Relaxed structures from a DFT study of H2O adsorbed on Al-terminated RuAl(100)

They can include metastable forms and reference structures, such as a clean host or a free molecule. Learned potentials proposed many of the starting structures, and made any amorphous part.

A slab (Al48H2ORu36), relaxed in rev-vdW-DF2 with the first 48 atoms held:
87
Lattice="10.7907 0 0 -4.1503 9.9606 0 0 0 25" pbc="T T F"
Al 0 0 6
Al 4.15 0.83 6
Al 8.3 1.66 6
Al 1.66 2.49 6
Al 5.81 3.32 6
Al -0.83 4.15 6
Al 3.32 4.98 6
Al 7.471 5.81 6
Al 0.83 6.64 6
Al 4.98 7.471 6
Al -1.66 8.3 6
Al 2.49 9.131 6
Ru 2.075 0.415 7.496
Ru 6.225 1.245 7.496
Ru -0.415 2.075 7.496
Ru 3.735 2.905 7.496
Ru 7.886 3.735 7.496
Ru 1.245 4.565 7.496
Ru 5.395 5.395 7.496
Ru -1.245 6.225 7.496
Ru 2.905 7.056 7.496
Ru 7.055 7.886 7.496
Ru 0.415 8.716 7.496
Ru 4.565 9.546 7.496
Al 0 0 8.993
Al 4.15 0.83 8.993
Al 8.3 1.66 8.993
Al 1.66 2.49 8.993
Al 5.81 3.32 8.993
Al -0.83 4.15 8.993
Al 3.32 4.98 8.993
Al 7.471 5.81 8.993
Al 0.83 6.64 8.993
Al 4.98 7.471 8.993
Al -1.66 8.3 8.993
Al 2.49 9.131 8.993
Ru 2.075 0.415 10.489
Ru 6.225 1.245 10.489
Ru -0.415 2.075 10.489
Ru 3.735 2.905 10.489
Ru 7.886 3.735 10.489
Ru 1.245 4.565 10.489
Ru 5.395 5.395 10.489
Ru -1.245 6.225 10.489
Ru 2.905 7.056 10.489
Ru 7.055 7.886 10.489
Ru 0.415 8.716 10.489
Ru 4.565 9.546 10.489
Al 4.15 0.823 11.965
Al 8.301 1.66 11.962
Al 1.658 2.497 11.969
Al 5.809 3.321 11.96
Al -0.825 4.155 11.97
Al 3.314 4.984 11.971
Al 7.477 5.813 11.965
Al 0.833 6.638 11.983
Al 4.973 7.469 11.969
Al -1.658 8.299 11.969
Al 2.488 9.124 11.97
Al -4.147 9.959 11.963
Ru 2.074 0.419 13.529
Ru 6.225 1.25 13.52
Ru -0.415 2.071 13.521
Ru 3.738 2.897 13.519
Ru 7.881 3.733 13.52
Ru 5.404 5.396 13.518
Ru -1.24 6.227 13.544
Ru 7.051 7.885 13.529
Ru 0.416 8.71 13.543
Ru 4.569 9.547 13.521
Ru 1.244 4.573 13.564
Ru 2.898 7.054 13.564
Al 0 0 14.79
Al 4.154 0.823 14.788
Al 8.3 1.66 14.786
Al 1.659 2.492 14.793
Al 5.809 3.321 14.788
Al -0.845 4.139 14.784
Al 3.346 4.963 14.779
Al 7.478 5.81 14.788
Al 4.978 7.471 14.792
Al -1.666 8.305 14.787
Al 2.494 9.148 14.784
Al 0.807 6.656 14.874
O 1.002 6.525 16.925
H 1.054 5.556 17.079
H 1.912 6.862 17.081

A slab (Al48H2ORu36), relaxed in rev-vdW-DF2 with the first 48 atoms held:
87
Lattice="10.7907 0 0 -4.1503 9.9606 0 0 0 25" pbc="T T F"
Al 0 0 6
Al 4.15 0.83 6
Al 8.3 1.66 6
Al 1.66 2.49 6
Al 5.81 3.32 6
Al -0.83 4.15 6
Al 3.32 4.98 6
Al 7.471 5.81 6
Al 0.83 6.64 6
Al 4.98 7.471 6
Al -1.66 8.3 6
Al 2.49 9.131 6
Ru 2.075 0.415 7.496
Ru 6.225 1.245 7.496
Ru -0.415 2.075 7.496
Ru 3.735 2.905 7.496
Ru 7.886 3.735 7.496
Ru 1.245 4.565 7.496
Ru 5.395 5.395 7.496
Ru -1.245 6.225 7.496
Ru 2.905 7.056 7.496
Ru 7.055 7.886 7.496
Ru 0.415 8.716 7.496
Ru 4.565 9.546 7.496
Al 0 0 8.993
Al 4.15 0.83 8.993
Al 8.3 1.66 8.993
Al 1.66 2.49 8.993
Al 5.81 3.32 8.993
Al -0.83 4.15 8.993
Al 3.32 4.98 8.993
Al 7.471 5.81 8.993
Al 0.83 6.64 8.993
Al 4.98 7.471 8.993
Al -1.66 8.3 8.993
Al 2.49 9.131 8.993
Ru 2.075 0.415 10.489
Ru 6.225 1.245 10.489
Ru -0.415 2.075 10.489
Ru 3.735 2.905 10.489
Ru 7.886 3.735 10.489
Ru 1.245 4.565 10.489
Ru 5.395 5.395 10.489
Ru -1.245 6.225 10.489
Ru 2.905 7.056 10.489
Ru 7.055 7.886 10.489
Ru 0.415 8.716 10.489
Ru 4.565 9.546 10.489
Al 4.152 0.827 11.962
Al 8.301 1.654 11.966
Al 1.659 2.488 11.962
Al 5.809 3.329 11.967
Al -0.833 4.15 11.962
Al 3.325 4.988 11.971
Al 7.466 5.812 11.971
Al 0.839 6.643 11.968
Al 4.979 7.468 11.983
Al -1.666 8.299 11.966
Al 2.494 9.127 11.971
Al 6.638 9.956 11.969
Ru 2.078 0.416 13.525
Ru 6.223 1.252 13.524
Ru -0.415 2.078 13.525
Ru 3.735 2.898 13.517
Ru 7.886 3.73 13.523
Ru 1.239 4.562 13.517
Ru -1.237 6.225 13.524
Ru 7.051 7.884 13.544
Ru 0.41 8.714 13.523
Ru 4.565 9.54 13.545
Ru 5.395 5.404 13.563
Ru 2.914 7.058 13.563
Al 0.004 0.006 14.785
Al 4.151 0.828 14.789
Al 8.301 1.655 14.788
Al 1.66 2.49 14.786
Al 5.808 3.323 14.793
Al -0.832 4.15 14.789
Al 3.304 4.956 14.778
Al 7.489 5.806 14.785
Al 0.834 6.64 14.793
Al -1.666 8.299 14.788
Al 2.478 9.146 14.785
Al 4.997 7.495 14.874
O 4.87 7.298 16.925
H 5.205 6.386 17.077
H 3.9 7.246 17.081
